Relaxed crystal structures

Mn3(BO3)2 (Pnnm), relaxed in r2SCAN:
{"group": "Pnnm", "cell": {"a": 4.649, "b": 5.659, "c": 8.651}, "sites": [["Mn", "2a", 0, 0, 0], ["Mn", "4f", 0.5, 0, 0.3118], ["B", "4g", 0.5396, 0.2572, 0], ["O", "4g", 0.2535, 0.3173, 0], ["O", "8h", 0.6901, 0.213, 0.1359]]}

LiMn2BO4 (Pc), relaxed in r2SCAN:
{"group": "Pn", "cell": {"a": 4.915, "b": 5.248, "c": 6.101, "beta": 90.03}, "sites": [["B", "2a", 0, 0.8243, 0.125], ["Li", "2a", 0.495, 0.6799, 0.8743], ["Mn", "2a", 0.9921, 0.8388, 0.6254], ["Mn", "2a", 0.4971, 0.6683, 0.3786], ["O", "2a", 0.3014, 0.8177, 0.119], ["O", "2a", 0.8885, 0.6974, 0.9256], ["O", "2a", 0.9055, 0.6842, 0.3247], ["O", "2a", 0.9033, 0.0936, 0.1312]]}

Li2Mn3B2O7 (Cc), relaxed in r2SCAN:
{"group": "Cc", "cell": {"a": 12.798, "b": 5.242, "c": 7.929, "beta": 94.94}, "sites": [["B", "4a", 0.9899, 0.3179, 0.9966], ["B", "4a", 0.7899, 0.8301, 0.4245], ["Li", "4a", 0.9185, 0.8369, 0.1382], ["Li", "4a", 0.7138, 0.3229, 0.5574], ["Mn", "4a", 0.8572, 0.3334, 0.2804], ["Mn", "4a", 0.6425, 0.8596, 0.7104], ["Mn", "4a", 0.5734, 0.3305, 0.8646], ["O", "4a", 0.0123, 0.5917, 0.0358], ["O", "4a", 0.9736, 0.1793, 0.152], ["O", "4a", 0.8901, 0.6983, 0.3747], ["O", "4a", 0.8087, 0.0983, 0.4586], ["O", "4a", 0.7512, 0.6885, 0.5722], ["O", "4a", 0.7089, 0.2036, 0.7805], ["O", "4a", 0.5787, 0.7068, 0.9142]]}

Li2Mn3B2O7 (Cc), relaxed in r2SCAN:
{"group": "Cc", "cell": {"a": 12.808, "b": 5.316, "c": 7.866, "beta": 95.13}, "sites": [["B", "4a", 0.9899, 0.3248, 0.9966], ["B", "4a", 0.79, 0.8316, 0.4294], ["Li", "4a", 0.9318, 0.8361, 0.1495], ["Mn", "4a", 0.7126, 0.3321, 0.5565], ["Mn", "4a", 0.8609, 0.3306, 0.2858], ["Li", "4a", 0.6351, 0.8713, 0.7075], ["Mn", "4a", 0.5736, 0.3313, 0.8708], ["O", "4a", 0.011, 0.5899, 0.0324], ["O", "4a", 0.9759, 0.1845, 0.1533], ["O", "4a", 0.8866, 0.6977, 0.3755], ["O", "4a", 0.8162, 0.095, 0.4676], ["O", "4a", 0.7505, 0.7023, 0.5814], ["O", "4a", 0.7059, 0.185, 0.7888], ["O", "4a", 0.5753, 0.7101, 0.9053]]}

Li2Mn3B2O7 (Cc), relaxed in r2SCAN:
{"group": "Cc", "cell": {"a": 10.906, "b": 5.276, "c": 10.559, "beta": 104.13}, "sites": [["B", "4a", 0.9464, 0.0857, 0.0179], ["B", "4a", 0.1534, 0.5764, 0.4337], ["Li", "4a", 0.0454, 0.5738, 0.1507], ["Li", "4a", 0.1164, 0.0711, 0.2804], ["Mn", "4a", 0.2455, 0.0856, 0.5593], ["Mn", "4a", 0.3292, 0.5745, 0.7142], ["Mn", "4a", 0.4009, 0.0967, 0.8689], ["O", "4a", 0.9298, 0.3462, 0.0281], ["O", "4a", -0.0136, 0.9382, 0.1279], ["O", "4a", 0.0852, 0.4382, 0.3295], ["O", "4a", 0.1822, 0.825, 0.4216], ["O", "4a", 0.1914, 0.4541, 0.5567], ["O", "4a", 0.2787, 0.9205, 0.7294], ["O", "4a", 0.4149, 0.4733, 0.8965]]}

Li2Mn3B2O7 (Cc), relaxed in r2SCAN:
{"group": "Cc", "cell": {"a": 10.92, "b": 5.242, "c": 10.424, "beta": 103.2}, "sites": [["B", "4a", 0.9464, 0.0927, 0.0179], ["B", "4a", 0.1563, 0.5678, 0.445], ["Li", "4a", 0.0438, 0.5809, 0.1457], ["Mn", "4a", 0.1039, 0.065, 0.2982], ["Li", "4a", 0.2571, 0.0776, 0.5722], ["Mn", "4a", 0.3176, 0.5798, 0.7113], ["Mn", "4a", 0.3868, 0.0983, 0.8757], ["O", "4a", 0.9298, 0.3478, 0.0329], ["O", "4a", 0.9772, 0.9328, 0.127], ["O", "4a", 0.0802, 0.4601, 0.3318], ["O", "4a", 0.1984, 0.8145, 0.4426], ["O", "4a", 0.1892, 0.4225, 0.5589], ["O", "4a", 0.2669, 0.9262, 0.7348], ["O", "4a", 0.4292, 0.4811, 0.8935]]}

Li2Mn3B2O7 (Cc), relaxed in r2SCAN:
{"group": "Cc", "cell": {"a": 10.846, "b": 5.32, "c": 10.405, "beta": 103.85}, "sites": [["B", "4a", 0.9464, 0.0723, 0.0179], ["B", "4a", 0.1559, 0.5706, 0.4503], ["Li", "4a", 0.049, 0.5716, 0.1539], ["Mn", "4a", 0.0965, 0.0722, 0.2988], ["Mn", "4a", 0.254, 0.0861, 0.5803], ["Li", "4a", 0.3298, 0.6001, 0.7149], ["Mn", "4a", 0.3915, 0.0908, 0.8801], ["O", "4a", 0.9316, 0.3307, 0.0371], ["O", "4a", 0.9799, 0.918, 0.1273], ["O", "4a", 0.0796, 0.4585, 0.3387], ["O", "4a", 0.1928, 0.8175, 0.4412], ["O", "4a", 0.1933, 0.4445, 0.5685], ["O", "4a", 0.2663, 0.9134, 0.744], ["O", "4a", 0.4267, 0.4745, 0.8918]]}
